Relaxed point defects in Ca2BiFeS5 (Pnma)

Each is one defect in a periodic cell, named by the atoms that it adds and removes. Nearby atoms may have rearranged, and its site needn't be the most stable one. Unless it was free, the lattice is the bulk crystal's, which may come from another functional.

One Bi vacancy (Bi7Ca16Fe8S40, net moment 1 μB), relaxed in r2SCAN+rVV10:
71
Lattice="0 -8.3293 -8.4197 0 8.3293 -8.4197 11.6547 24.988 0" pbc="T T T"
Ca 2.168 4.082 -16.142
Fe 4.656 10.41 -14.718
S 2.015 1.882 -14.353
S 2.504 6.37 -14.354
Ca 7.712 16.961 -13.716
Bi 0.202 -1.913 -13.201
S 6.126 14.771 -12.915
S 5.514 11.15 -12.76
Bi 11.438 27.155 -12.514
Ca 3.872 7.936 -12.25
S 8.793 18.902 -11.642
S 9.023 23.108 -11.641
S 1.112 -0.093 -11.372
S 1.353 4.259 -11.359
S 0.459 -3.695 -11.19
S 1.238 7.907 -11.18
S 9.39 14.686 -11.208
Fe 7.159 14.823 -10.943
Ca 4.229 3.836 -10.798
S 6.258 8.312 -10.64
Fe 1.129 -1.898 -10.026
Fe 1.376 6.018 -9.958
S 6.664 12.844 -10.031
S 3.102 10.478 -9.742
S 6.468 16.502 -9.697
S 6.646 21.182 -9.615
Ca 9.565 21.217 -9.581
Ca 9.276 25.051 -9.393
S 3.414 6.011 -9.122
Ca 9.429 12.623 -9.139
S 11.438 18.656 -8.989
Bi 5.553 10.422 -8.939
Ca 9.421 16.376 -8.926
S 11.649 27.126 -8.765
S 3.797 2.28 -8.361
S 11.425 23.214 -8.336
S 8.234 19.02 -8.221
S 11.65 31.204 -8.203
Ca 2.147 8.406 -8.047
Bi 5.855 14.661 -7.921
Ca 1.768 0.255 -7.486
Bi 5.951 5.702 -7.392
S 8.245 10.504 -7.412
Ca 1.8 4.057 -7.336
S 8.292 23.273 -7.337
S 8.318 14.464 -7.152
Fe 10.238 18.906 -7.179
S 4.973 8.511 -7.124
Fe 10.43 27.056 -6.95
S 4.925 12.045 -6.9
S 7.013 19.534 -6.599
S 5.385 16.622 -6.121
S 10.222 17.1 -5.868
S 10.539 20.69 -5.87
Fe 4.248 10.227 -5.797
S 10.757 25.242 -5.679
S 10.895 28.858 -5.724
S 2.679 6.021 -5.416
S 2.545 2.029 -5.337
Ca 7.907 12.535 -5.175
Bi 0.347 -2.118 -4.636
Ca 7.662 17.162 -4.611
Ca 8.07 20.985 -4.409
S 5.536 13.859 -4.267
S 5.345 10.098 -3.887
Bi 11.265 27.013 -3.726
Ca 3.252 4.039 -3.377
Ca 3.95 7.783 -3.358
S 9.078 18.909 -2.831
Fe 6.832 14.547 -2.641
S 3.287 6.057 -1.193
